Relaxed structures from a DFT study of interstitial H in amorphous In-Ga oxide (In:Ga = 1:5)

They can include metastable forms and reference structures, such as a clean host or a free molecule. Learned potentials proposed many of the starting structures, and made any amorphous part.

A periodic cell (Ga60HIn12O108, charge -1), relaxed in r2SCAN:
181
Lattice="13.0567 0 0 0 13.0567 0 0 0 13.0567" pbc="T T T"
Ga 11.293 1.099 0.107
O 12.446 2.554 0.201
O 12.415 10.236 0.223
O 4.834 10.355 0.348
Ga 9.618 5.371 0.397
O 6.097 5.404 0.511
In 0.912 11.55 0.551
O 1.578 0.523 0.688
Ga 6.173 0.938 0.681
In 7.004 10.61 0.736
Ga 12.202 4.262 0.842
O 4.362 0.341 0.934
O 12.947 7.453 0.919
O 9.927 8.575 1.035
O 3.402 5.513 1.143
Ga 2.347 4.063 1.172
Ga 3.224 8.858 1.46
O 0.69 4.849 1.569
O 10.863 0.296 1.681
Ga 9.71 11.839 1.655
Ga 2.901 1.071 1.808
O 10.674 4.492 1.821
O 4.681 7.78 1.823
O 2.304 10.37 1.813
O 8.639 6.175 1.866
In 11.683 9.181 1.916
Ga 6.808 5.468 2.2
O 3.033 2.799 2.319
O 7.307 9.069 2.291
O 7.999 11.867 2.309
O 6.634 1.405 2.43
Ga 0.632 6.663 2.389
Ga 8.794 7.968 2.384
O 2.187 7.636 2.557
O 0.35 11.776 2.707
O 7.705 3.92 2.764
Ga 3.504 6.36 2.806
O 10.821 10.939 2.772
Ga 5.844 8.296 3.159
Ga 11.831 12.576 3.21
O 5.23 4.552 3.279
Ga 1.248 10.27 3.332
O 0.007 8.873 3.425
O 2.67 0.332 3.516
In 9.54 4.503 3.518
Ga 7.168 12.962 3.463
Ga 6.325 2.967 3.586
O 2.397 5.005 3.649
O 6.72 6.697 3.626
O 10.108 8.077 3.65
O 12.716 1.279 3.698
O 5.535 12.166 3.81
O 13.013 6.208 4.043
Ga 3.5 3.552 4.144
O 4.919 9.38 4.285
Ga 4.304 0.362 4.402
O 4.783 2.112 4.389
O 4.173 6.993 4.406
Ga 1.304 1.158 4.503
O 9.801 2.636 4.528
O 2.328 10.225 4.746
O 10.799 12.996 4.711
Ga 0.897 4.597 4.766
Ga 11.465 1.925 4.925
Ga 5.442 5.728 4.89
O 1.862 2.85 4.951
O 12.206 3.834 5.018
O 7.787 0.542 5.073
Ga 12.92 7.812 5.071
Ga 10.036 8.876 5.261
Ga 5.139 10.892 5.288
O 6.951 3.305 5.392
O 9.597 5.376 5.436
Ga 3.377 8.57 5.369
Ga 8.408 2.207 5.651
O 4.386 4.397 5.724
O 9.195 10.436 5.665
O 1.562 7.868 5.774
O 11.805 9.187 5.765
O 1.072 0.072 5.995
O 4.184 12.529 5.975
Ga 10.078 12.014 6.056
Ga 11.314 4.983 6.208
O 6.725 10.881 6.22
O 6.474 6.295 6.345
O 1.606 4.98 6.532
O 8.819 7.985 6.471
In 2.306 11.421 6.474
Ga 5.32 3.062 6.638
Ga 8.322 6.186 6.557
O 12.078 6.641 6.566
O 3.98 10.002 6.592
O 11.57 1.461 6.749
O 3.732 7.384 6.941
Ga 7.833 9.562 7.007
In 6.966 12.789 6.96
Ga 2.043 6.695 7.091
O 3.605 2.359 7.218
O 6.037 1.477 7.35
Ga 0.12 0.765 7.416
O 8.929 2.528 7.426
Ga 12.196 10.073 7.375
O 8.972 12.788 7.397
Ga 2.245 3.511 7.466
O 11.19 11.582 7.516
Ga 5.428 7.196 7.631
O 0.903 10.327 7.632
O 11.296 4.248 7.841
O 0.792 2.466 7.898
O 6.295 8.81 7.886
Ga 10.734 2.552 8.046
O 8.373 5.275 8.181
In 4.236 0.692 8.302
O 5.949 3.859 8.304
Ga 12.178 7.046 8.387
O 3.011 12.092 8.399
Ga 7.754 3.504 8.499
O 11.521 8.785 8.546
O 8.952 10.055 8.465
In 4.757 10.246 8.511
O 5.741 12.132 8.598
O 0.979 6.746 8.659
Ga 9.53 11.783 8.835
O 0.384 12.926 8.962
O 4.979 6.53 9.214
O 2.564 4.218 9.274
Ga 9.863 8.769 9.445
In 1.624 11.031 9.54
O 11.561 1.862 9.579
Ga 0.138 2.728 9.6
Ga 5.377 4.899 9.744
O 10.9 6.563 9.662
O 3.127 9.586 9.682
O 8.213 7.933 9.922
Ga 1.516 5.577 10.007
O 7.828 2.477 10.087
O 4.316 1.827 10.206
O 13.049 4.478 10.237
In 8.702 5.917 10.171
O 8.121 12.002 10.233
O 10.528 12.283 10.296
Ga 12.261 12.775 10.326
O 9.949 4.093 10.359
O 5.81 10.224 10.483
Ga 6.283 12.161 10.461
O 12.939 10.997 10.606
Ga 6.234 1.543 10.708
O 1.429 1.982 10.68
Ga 11.426 5.132 10.728
O 6.948 4.94 10.778
H 4.146 0.258 10.947
Ga 3.09 3.101 10.872
Ga 6.743 8.65 10.87
O 0.109 8.116 11.142
O 10.424 9.256 11.149
O 4.43 12.396 11.164
O 4.417 4.436 11.281
Ga 9.145 2.806 11.374
Ga 12.227 9.6 11.536
O 5.259 7.813 11.598
In 3.908 9.456 11.561
Ga 9.179 12.47 11.632
O 2.024 6.034 11.676
O 12.601 0.291 12.089
O 9.153 6.618 12.138
O 9.706 1.212 12.166
O 2.42 11.191 12.197
Ga 9.318 8.444 12.393
O 7.659 9.201 12.378
Ga 0.946 1.721 12.458
O 6.242 2.342 12.502
Ga 6.764 4.15 12.454
In 4.25 6.256 12.489
Ga 1.059 7.433 12.495
O 11.382 5.214 12.556
O 2.332 3.048 12.695
O 8.605 3.877 12.82
O 2.758 8.206 12.844
O 6.782 12.512 12.842
Ga 3.977 11.928 12.922
O 9.357 11.345 13.018

A periodic cell (Ga60HIn12O108, charge -1), relaxed in HSE06:
181
Lattice="13.0567 0 0 0 13.0567 0 0 0 13.0567" pbc="T T T"
Ga 11.287 1.105 0.104
O 12.437 2.556 0.221
O 12.464 10.246 0.226
O 4.883 10.364 0.34
Ga 9.61 5.38 0.402
O 6.087 5.395 0.514
In 0.974 11.53 0.594
O 1.559 0.526 0.686
Ga 6.178 0.958 0.696
In 7.015 10.619 0.74
O 4.363 0.371 0.937
Ga 12.186 4.258 0.857
O 12.952 7.455 0.922
O 9.944 8.579 1.031
O 3.397 5.525 1.135
Ga 2.344 4.074 1.164
Ga 3.188 8.822 1.475
O 0.681 4.847 1.561
Ga 9.716 11.853 1.641
O 10.864 0.304 1.677
Ga 2.889 1.087 1.788
O 10.664 4.513 1.839
O 8.617 6.194 1.845
O 4.662 7.787 1.848
In 11.7 9.192 1.898
O 2.313 10.345 1.857
Ga 6.804 5.476 2.2
O 3.02 2.807 2.304
O 7.306 9.072 2.287
O 8.017 11.864 2.311
O 6.659 1.412 2.439
Ga 0.619 6.64 2.384
Ga 8.797 7.978 2.37
O 2.167 7.609 2.558
O 10.835 10.944 2.736
O 0.359 11.764 2.727
O 7.7 3.938 2.781
Ga 3.496 6.352 2.814
Ga 5.844 8.309 3.155
Ga 11.834 12.571 3.202
O 5.229 4.548 3.276
O 13.049 8.874 3.428
Ga 1.242 10.256 3.36
O 2.67 0.342 3.493
In 9.534 4.476 3.526
Ga 7.18 12.958 3.461
Ga 6.32 2.968 3.592
O 2.396 4.991 3.644
O 6.691 6.701 3.618
O 10.086 8.075 3.649
O 12.715 1.267 3.702
O 5.553 12.158 3.8
O 13.018 6.2 4.045
Ga 3.499 3.54 4.136
O 4.933 9.362 4.318
Ga 4.309 0.346 4.366
O 4.774 2.097 4.358
O 4.147 6.981 4.421
Ga 1.309 1.153 4.491
O 9.803 2.626 4.54
O 10.805 12.977 4.709
Ga 0.904 4.585 4.77
O 2.326 10.207 4.767
Ga 11.467 1.914 4.921
O 1.862 2.842 4.934
Ga 5.429 5.727 4.881
O 12.21 3.83 5.016
O 7.797 0.523 5.075
Ga 12.921 7.801 5.067
Ga 10.025 8.86 5.259
Ga 5.141 10.887 5.294
O 6.947 3.271 5.393
O 9.591 5.367 5.428
Ga 3.379 8.568 5.39
Ga 8.406 2.186 5.653
O 4.399 4.376 5.71
O 9.187 10.419 5.662
O 1.555 7.863 5.784
O 11.792 9.16 5.765
O 4.173 12.501 5.926
O 1.083 0.083 5.991
Ga 10.064 11.999 6.042
Ga 11.311 4.977 6.195
O 6.722 10.878 6.232
O 6.472 6.277 6.337
O 1.623 4.973 6.53
O 8.81 7.973 6.466
In 2.318 11.432 6.464
Ga 5.319 3.054 6.646
Ga 8.318 6.177 6.553
O 12.078 6.627 6.565
O 3.977 10.004 6.612
O 11.582 1.459 6.739
O 3.725 7.381 6.955
Ga 7.836 9.553 7.008
In 6.96 12.779 6.963
Ga 2.037 6.689 7.09
O 3.604 2.373 7.244
O 6.004 1.446 7.327
Ga 0.138 0.781 7.408
O 8.924 2.515 7.427
Ga 12.188 10.061 7.36
O 8.961 12.767 7.388
Ga 2.243 3.516 7.489
O 11.168 11.556 7.498
Ga 5.431 7.185 7.62
O 0.891 10.349 7.607
O 11.271 4.242 7.821
O 0.784 2.479 7.906
O 6.294 8.798 7.872
Ga 10.736 2.545 8.026
O 8.367 5.279 8.187
In 4.234 0.706 8.325
O 5.962 3.834 8.312
Ga 12.172 7.04 8.379
O 2.977 12.146 8.372
Ga 7.769 3.507 8.505
O 11.526 8.779 8.541
O 8.959 10.036 8.466
In 4.777 10.224 8.514
O 5.721 12.12 8.589
O 0.972 6.737 8.654
Ga 9.538 11.766 8.817
O 0.361 12.931 8.947
O 5.01 6.513 9.202
O 2.543 4.223 9.288
Ga 9.877 8.763 9.458
In 1.617 11.046 9.487
O 11.548 1.883 9.565
Ga 0.118 2.745 9.602
Ga 5.389 4.888 9.745
O 10.896 6.574 9.66
O 3.142 9.649 9.703
Ga 1.499 5.581 10.014
O 8.219 7.942 9.953
O 7.829 2.493 10.095
O 4.307 1.83 10.218
O 13.025 4.497 10.234
In 8.688 5.927 10.174
O 8.131 12.007 10.22
O 10.54 12.274 10.273
Ga 12.268 12.776 10.328
O 9.935 4.121 10.377
Ga 6.29 12.161 10.434
O 5.825 10.22 10.477
O 12.983 11.016 10.621
Ga 6.24 1.54 10.715
O 1.406 2.008 10.685
Ga 11.41 5.155 10.745
O 6.949 4.944 10.789
Ga 3.08 3.103 10.875
Ga 6.743 8.655 10.903
H 4.17 0.262 10.95
O 0.11 8.127 11.152
O 10.447 9.26 11.155
O 4.444 12.401 11.159
O 4.407 4.446 11.269
Ga 9.143 2.821 11.377
Ga 12.252 9.621 11.539
O 5.24 7.823 11.601
In 3.907 9.481 11.583
Ga 9.2 12.483 11.602
O 2.019 6.049 11.672
O 12.582 0.33 12.066
O 9.711 1.224 12.149
O 9.172 6.622 12.131
O 2.483 11.195 12.268
Ga 9.333 8.446 12.39
O 7.674 9.203 12.397
Ga 0.93 1.725 12.458
O 6.25 2.349 12.505
Ga 6.77 4.152 12.461
In 4.249 6.252 12.479
Ga 1.058 7.441 12.497
O 11.373 5.207 12.571
O 2.322 3.051 12.694
O 8.605 3.881 12.828
O 2.749 8.222 12.843
Ga 4.054 11.944 12.93
O 6.756 12.518 12.881
O 9.362 11.381 13.003

A periodic cell (Ga60HIn12O108, charge -1), relaxed in r2SCAN:
181
Lattice="13.0567 0 0 0 13.0567 0 0 0 13.0567" pbc="T T T"
In 1.024 11.538 0.021
O 5.247 10.625 0.147
Ga 11.341 1.144 0.286
O 12.458 10.227 0.278
O 12.617 2.478 0.407
Ga 9.556 5.321 0.365
O 6.074 5.693 0.467
O 1.769 0.4 0.642
Ga 6.371 1.455 0.807
Ga 12.159 4.206 0.793
O 12.843 7.434 0.798
In 7.204 10.478 0.779
O 4.674 0.49 0.927
O 9.855 8.716 1.045
Ga 2.302 4.009 1.121
O 3.389 5.452 1.153
O 0.656 4.858 1.464
Ga 2.918 8.835 1.509
Ga 9.668 11.928 1.609
O 4.528 7.968 1.73
O 2.044 10.416 1.71
O 10.67 0.439 1.811
Ga 3.074 1.002 1.753
O 10.646 4.48 1.803
O 8.641 6.199 1.834
In 11.665 9.202 1.926
Ga 6.779 5.508 2.153
O 2.988 2.745 2.26
Ga 0.481 6.623 2.265
O 7.289 9.046 2.327
O 7.943 11.924 2.26
Ga 8.785 7.962 2.398
O 2.057 7.517 2.503
O 6.781 1.53 2.571
O 10.857 11.037 2.655
O 7.673 4.016 2.824
Ga 3.374 6.259 2.824
Ga 5.733 8.312 3.092
O 5.178 4.548 3.252
Ga 11.705 12.66 3.288
O 2.763 0.244 3.42
O 0.001 8.956 3.426
Ga 1.166 10.425 3.372
O 0.391 12.084 3.382
In 9.542 4.513 3.53
O 6.618 6.733 3.549
Ga 7.176 12.993 3.505
O 2.286 4.875 3.626
O 10.107 8.124 3.643
O 12.581 1.399 3.695
Ga 6.335 3.046 3.709
O 5.565 12.161 3.805
O 12.921 6.287 3.968
Ga 3.448 3.447 4.092
Ga 1.155 0.753 4.301
O 4.782 2.095 4.341
O 4.077 6.962 4.344
O 4.92 9.333 4.344
Ga 4.319 0.353 4.402
O 9.742 2.698 4.634
Ga 0.766 4.762 4.714
O 2.304 10.144 4.73
O 10.643 13.037 4.742
O 1.898 2.533 4.93
Ga 5.378 5.738 4.862
Ga 11.421 2.006 4.986
O 12.16 3.905 5.013
O 7.737 0.583 5.133
Ga 12.988 7.852 5.1
Ga 10.049 8.824 5.311
Ga 5.135 10.883 5.277
O 9.589 5.444 5.409
Ga 3.349 8.521 5.423
O 6.924 3.317 5.501
O 4.337 4.362 5.671
O 9.159 10.389 5.671
Ga 8.392 2.229 5.796
O 1.616 7.676 5.832
O 11.82 9.207 5.757
O 4.18 12.5 5.949
O 0.969 13.033 5.989
Ga 9.971 12.01 6.056
Ga 11.264 5.037 6.241
O 6.47 6.31 6.255
O 6.692 10.904 6.262
O 1.532 4.837 6.434
In 2.293 11.432 6.45
Ga 8.291 6.182 6.544
O 8.847 7.986 6.55
O 12.03 6.689 6.557
O 3.921 10.02 6.579
Ga 2.013 3.044 6.737
O 11.478 1.481 6.777
Ga 5.287 3.142 6.751
O 3.844 7.391 6.961
Ga 7.847 9.598 7.02
In 6.893 12.832 6.975
Ga 2.196 6.476 7.219
Ga 13.018 0.614 7.419
O 3.599 2.469 7.371
Ga 12.186 10.084 7.369
O 8.92 12.81 7.403
O 5.988 1.513 7.476
O 11.116 11.556 7.476
O 8.88 2.523 7.593
O 0.91 10.248 7.605
Ga 5.512 7.082 7.739
O 0.816 2.232 7.843
O 11.28 4.267 7.851
O 6.323 8.774 7.856
O 8.352 5.254 8.14
Ga 10.74 2.58 8.154
O 5.896 3.97 8.352
Ga 12.18 7.039 8.415
In 4.75 10.112 8.429
O 2.895 12.268 8.376
In 4.194 0.793 8.486
H 3.215 4.565 8.545
O 11.467 8.798 8.549
O 8.857 10.231 8.563
O 5.657 12.089 8.581
Ga 7.656 3.5 8.651
O 3.18 5.525 8.698
O 0.905 6.64 8.663
Ga 9.643 11.939 8.871
O 0.075 12.614 8.872
Ga 9.834 8.935 9.438
Ga 5.44 5.452 9.512
In 1.573 11.087 9.456
O 11.725 1.884 9.571
Ga 0.497 2.69 9.624
O 10.944 6.457 9.686
O 3.155 9.693 9.696
O 2.212 3.579 9.825
O 8.277 7.962 9.878
Ga 1.603 5.42 9.97
In 8.841 5.964 10.056
O 9.792 3.95 10.246
Ga 6.46 11.793 10.209
O 8.13 12.419 10.163
O 4.533 1.958 10.282
O 7.59 2.417 10.267
O 13.043 4.393 10.25
O 5.896 10.07 10.369
O 10.588 12.37 10.407
Ga 12.319 0.109 10.452
Ga 11.376 4.88 10.588
O 6.995 5.169 10.62
O 0.923 1.286 10.766
Ga 6.784 8.509 10.862
O 0.242 11.125 11.014
Ga 3.485 3.25 11.078
O 0.062 8.227 11.051
Ga 6.146 1.574 11.177
O 4.563 4.791 11.177
O 10.427 9.351 11.16
O 5.41 12.833 11.276
O 5.156 7.778 11.356
Ga 8.983 2.835 11.479
In 3.974 9.571 11.585
Ga 12.226 9.704 11.559
O 2.006 6.063 11.66
Ga 9.087 12.83 11.691
O 9.976 1.42 12.121
O 9.24 6.602 12.1
O 2.92 11.418 12.07
Ga 6.555 4.457 12.274
O 12.496 0.07 12.428
O 11.226 4.894 12.443
Ga 0.982 7.451 12.358
Ga 9.39 8.398 12.373
O 7.682 9.07 12.358
O 7.444 0.814 12.515
Ga 0.998 1.621 12.537
O 2.38 2.978 12.618
In 4.138 6.436 12.572
O 5.76 2.784 12.671
Ga 4.438 12.211 12.726
O 8.364 3.964 12.812
O 2.679 8.324 12.787
O 9.07 11.505 12.985

A periodic cell (Ga60HIn12O108, charge -1), relaxed in HSE06:
181
Lattice="13.0567 0 0 0 13.0567 0 0 0 13.0567" pbc="T T T"
O 5.296 10.64 0.135
Ga 11.343 1.128 0.272
O 12.481 10.232 0.271
O 12.606 2.47 0.408
Ga 9.554 5.324 0.374
O 6.064 5.681 0.472
O 1.759 0.402 0.619
Ga 6.371 1.456 0.807
Ga 12.147 4.19 0.817
O 12.863 7.441 0.807
In 7.227 10.474 0.79
O 4.671 0.501 0.926
O 9.889 8.692 1.048
Ga 2.302 4.022 1.117
O 3.38 5.471 1.146
O 0.648 4.853 1.464
Ga 2.91 8.833 1.508
Ga 9.674 11.935 1.613
Ga 3.06 1.009 1.733
O 2.038 10.411 1.715
O 10.691 0.43 1.805
O 10.637 4.485 1.821
O 8.626 6.204 1.825
O 4.519 7.986 1.754
In 11.689 9.216 1.91
O 2.974 2.748 2.244
Ga 6.774 5.511 2.156
Ga 0.486 6.614 2.264
O 7.3 9.04 2.325
O 7.957 11.917 2.271
Ga 8.8 7.959 2.394
O 2.053 7.515 2.5
O 6.798 1.528 2.565
O 10.87 11.037 2.639
O 7.667 4.021 2.833
Ga 3.373 6.267 2.823
Ga 5.74 8.322 3.094
O 5.182 4.544 3.245
Ga 11.709 12.65 3.3
O 2.756 0.251 3.397
O 13.051 8.969 3.43
Ga 1.173 10.425 3.379
O 0.39 12.077 3.413
In 9.53 4.483 3.536
O 6.595 6.732 3.545
Ga 7.181 12.991 3.503
O 2.287 4.868 3.616
O 12.583 1.387 3.708
Ga 6.327 3.04 3.706
O 10.092 8.119 3.656
O 5.577 12.155 3.804
O 12.933 6.293 3.969
Ga 3.446 3.436 4.08
Ga 1.159 0.744 4.305
O 4.773 2.076 4.296
Ga 4.315 0.336 4.371
O 4.061 6.952 4.353
O 4.931 9.321 4.364
O 9.749 2.688 4.647
Ga 0.772 4.771 4.711
O 2.31 10.141 4.735
O 10.646 13.016 4.751
O 1.912 2.523 4.933
Ga 5.368 5.732 4.853
Ga 11.432 2.007 4.989
O 12.169 3.908 5.005
O 7.742 0.562 5.137
Ga 12.987 7.858 5.096
Ga 10.039 8.819 5.314
Ga 5.131 10.877 5.28
O 9.579 5.431 5.398
Ga 3.35 8.521 5.431
O 6.92 3.28 5.495
O 4.351 4.334 5.652
O 9.15 10.378 5.683
Ga 8.39 2.206 5.794
O 1.609 7.688 5.84
O 11.809 9.194 5.766
O 4.16 12.476 5.907
O 0.983 13.038 5.996
Ga 9.963 11.997 6.064
Ga 11.261 5.037 6.218
O 6.467 6.283 6.25
O 6.679 10.894 6.281
O 1.543 4.84 6.42
In 2.296 11.431 6.447
Ga 8.287 6.173 6.541
O 8.835 7.975 6.544
O 12.024 6.682 6.55
O 3.917 10.02 6.593
Ga 2.024 3.051 6.73
O 11.499 1.478 6.773
Ga 5.29 3.134 6.756
O 3.839 7.39 6.961
Ga 7.846 9.586 7.026
In 6.886 12.816 6.98
Ga 2.185 6.482 7.217
Ga 13.047 0.627 7.425
O 5.952 1.478 7.449
O 3.599 2.491 7.392
Ga 12.176 10.076 7.372
O 8.905 12.794 7.407
O 11.096 11.536 7.486
O 8.882 2.513 7.589
O 0.895 10.283 7.606
Ga 5.506 7.062 7.729
O 0.817 2.256 7.841
O 11.258 4.266 7.822
O 6.323 8.752 7.854
Ga 10.746 2.58 8.126
O 8.353 5.257 8.146
O 5.921 3.947 8.351
Ga 12.166 7.026 8.405
In 4.773 10.088 8.424
O 2.848 12.333 8.354
In 4.184 0.807 8.491
O 11.461 8.785 8.545
H 3.191 4.582 8.557
O 8.859 10.214 8.568
O 5.634 12.078 8.581
Ga 7.682 3.503 8.655
O 3.16 5.541 8.694
O 0.892 6.647 8.654
Ga 9.629 11.927 8.873
O 0.05 12.637 8.888
In 1.572 11.12 9.436
Ga 5.46 5.43 9.512
Ga 9.84 8.93 9.451
O 11.713 1.918 9.563
Ga 0.493 2.729 9.615
O 10.933 6.453 9.681
O 3.178 9.756 9.697
O 2.203 3.61 9.831
O 8.281 7.964 9.905
Ga 1.597 5.447 9.968
In 8.836 5.968 10.06
O 13.031 4.425 10.237
Ga 6.441 11.794 10.207
O 8.116 12.396 10.169
O 4.528 1.964 10.285
O 7.599 2.42 10.271
O 9.79 3.973 10.271
Ga 12.278 0.181 10.431
O 5.907 10.065 10.37
O 10.569 12.4 10.395
Ga 11.371 4.902 10.617
O 7.001 5.165 10.632
O 0.899 1.334 10.76
Ga 6.793 8.519 10.893
O 0.3 11.078 11.023
Ga 3.476 3.259 11.07
O 0.043 8.189 11.07
Ga 6.146 1.584 11.176
O 4.563 4.791 11.168
O 10.445 9.348 11.164
O 5.406 12.848 11.27
O 5.16 7.795 11.384
Ga 8.986 2.842 11.484
In 3.977 9.578 11.582
Ga 12.25 9.692 11.557
O 2.018 6.077 11.655
Ga 9.07 12.832 11.689
O 9.963 1.42 12.13
O 9.26 6.598 12.1
O 2.954 11.407 12.11
Ga 6.568 4.457 12.286
O 12.491 0.077 12.388
Ga 0.995 7.453 12.368
Ga 9.413 8.39 12.377
O 7.708 9.066 12.378
O 7.434 0.811 12.512
Ga 0.992 1.634 12.53
O 11.231 4.894 12.468
O 2.377 2.988 12.615
In 4.138 6.427 12.556
O 5.775 2.786 12.669
Ga 4.47 12.212 12.735
O 8.37 3.965 12.82
O 2.686 8.334 12.785
O 9.066 11.521 12.994
In 1.043 11.534 13.055

A periodic cell (Ga60In12O108), relaxed in r2SCAN:
180
Lattice="13.0567 0 0 0 13.0567 0 0 0 13.0567" pbc="T T T"
In 0.988 11.501 0.009
O 5.267 10.615 0.103
Ga 11.277 1.142 0.282
Ga 9.499 5.287 0.294
O 12.412 10.207 0.276
O 12.534 2.486 0.404
O 6.003 5.689 0.416
O 1.702 0.363 0.674
Ga 6.354 1.395 0.818
Ga 12.121 4.226 0.782
In 7.197 10.406 0.788
O 12.828 7.42 0.871
O 4.63 0.455 0.952
O 9.86 8.632 1.007
Ga 2.272 4.014 1.144
O 3.368 5.466 1.199
O 0.622 4.845 1.49
Ga 2.897 8.863 1.553
Ga 9.668 11.874 1.628
O 10.564 4.39 1.743
O 1.959 10.409 1.726
O 10.673 0.383 1.808
Ga 3.022 0.967 1.766
O 8.617 6.141 1.801
O 4.555 8.209 1.869
In 11.66 9.149 1.92
Ga 6.763 5.436 2.05
O 2.922 2.713 2.275
Ga 0.47 6.593 2.33
O 7.309 8.975 2.334
O 7.946 11.846 2.3
Ga 8.802 7.903 2.366
O 2.044 7.52 2.544
O 6.743 1.415 2.592
O 7.615 3.927 2.733
O 10.87 10.989 2.67
Ga 3.325 6.246 2.872
O 5.098 4.43 3.224
Ga 5.795 8.252 3.205
Ga 11.708 12.617 3.309
Ga 1.115 10.352 3.396
O 2.754 0.215 3.455
In 9.469 4.5 3.47
O 6.573 6.583 3.478
O 13.03 8.882 3.467
O 10.1 8.066 3.635
O 0.374 12.007 3.557
Ga 7.178 12.898 3.553
O 12.591 1.348 3.702
Ga 6.298 2.964 3.664
O 2.28 4.875 3.67
O 5.562 12.005 3.848
O 12.92 6.2 4.018
Ga 3.422 3.393 4.069
O 4.116 7.039 4.317
Ga 4.33 0.266 4.412
Ga 1.16 0.75 4.351
O 4.765 2.022 4.368
O 9.752 2.691 4.579
O 2.428 10.053 4.639
O 10.605 13.027 4.731
Ga 0.803 4.689 4.816
Ga 5.362 5.616 4.766
O 5.705 9.043 4.883
Ga 11.427 1.989 4.98
O 1.854 2.572 4.966
O 12.185 3.848 5.078
Ga 12.884 7.736 5.148
O 7.674 0.602 5.161
Ga 10.008 8.78 5.298
O 6.891 3.336 5.448
O 9.54 5.398 5.377
Ga 5.298 10.844 5.395
Ga 3.036 8.452 5.457
O 4.277 4.341 5.643
Ga 8.389 2.26 5.724
O 9.195 10.38 5.692
O 11.779 9.145 5.76
O 1.489 7.582 5.954
O 4.24 12.485 6.003
O 6.451 6.33 6.124
Ga 10.038 11.994 6.086
O 1.059 13.052 6.051
Ga 11.201 4.973 6.229
O 6.798 11.06 6.419
In 2.36 11.435 6.431
O 1.63 4.814 6.536
Ga 8.259 6.139 6.548
Ga 5.589 7.917 6.498
O 8.806 7.959 6.547
O 3.984 9.976 6.543
O 11.965 6.621 6.56
Ga 5.232 3.135 6.691
O 11.498 1.448 6.771
Ga 2.07 3.02 6.814
O 3.851 7.431 6.846
Ga 7.953 9.689 7.085
In 7.011 12.973 7.122
O 3.654 2.239 7.231
Ga 12.222 10.025 7.341
Ga 13.038 0.612 7.448
Ga 2.339 6.404 7.378
O 8.868 2.462 7.531
O 0.959 10.244 7.523
O 11.21 11.533 7.475
O 9.02 12.759 7.472
O 6.217 1.739 7.657
O 6.349 8.88 7.826
O 0.833 2.226 7.882
O 11.231 4.238 7.857
Ga 10.702 2.544 8.128
O 8.239 5.099 8.063
O 5.731 4.117 8.248
Ga 12.206 6.975 8.397
O 3.003 12.105 8.418
Ga 7.419 3.281 8.486
In 4.68 10.233 8.479
In 4.187 0.744 8.555
O 11.587 8.762 8.564
O 9.01 10.125 8.604
O 5.686 12.21 8.636
O 0.93 6.59 8.679
Ga 9.734 11.836 8.912
O 0.136 12.619 8.909
O 3.375 5.888 8.995
Ga 9.914 8.706 9.435
In 1.534 11.011 9.443
O 11.697 1.877 9.555
Ga 0.432 2.779 9.628
Ga 4.978 5.163 9.554
O 10.817 6.519 9.599
O 3.118 9.632 9.71
O 2.189 3.644 9.757
O 8.221 7.889 9.816
Ga 1.682 5.463 10.007
In 8.629 5.845 9.978
O 8.147 12.352 10.173
O 4.463 1.964 10.28
O 7.472 2.462 10.25
O 9.76 3.986 10.271
O 12.995 4.478 10.257
O 5.88 10.06 10.33
Ga 6.462 11.786 10.274
Ga 12.315 0.156 10.44
O 10.618 12.35 10.441
O 6.652 5.337 10.531
Ga 11.314 4.982 10.587
O 0.906 1.378 10.775
Ga 6.753 8.461 10.827
O 0.237 11.053 11.023
Ga 3.299 3.139 11.107
O 0.037 8.148 11.103
O 10.418 9.261 11.146
Ga 6.077 1.558 11.208
O 4.42 4.625 11.325
O 5.107 7.75 11.323
O 5.336 12.828 11.267
Ga 8.924 2.824 11.429
In 3.952 9.537 11.596
Ga 12.201 9.646 11.564
Ga 9.082 12.787 11.703
O 1.975 6.018 11.758
O 9.12 6.545 12.021
O 9.912 1.416 12.111
O 2.9 11.376 12.099
Ga 6.414 4.451 12.188
Ga 9.349 8.328 12.338
O 7.655 9.039 12.321
O 12.476 0.098 12.407
O 11.216 4.997 12.448
Ga 0.957 7.419 12.432
O 7.397 0.754 12.499
Ga 0.902 1.586 12.575
In 4.06 6.414 12.552
O 5.735 2.736 12.704
O 2.285 2.94 12.669
O 8.25 3.99 12.701
Ga 4.411 12.183 12.745
O 2.68 8.293 12.845
O 9.057 11.471 13.005
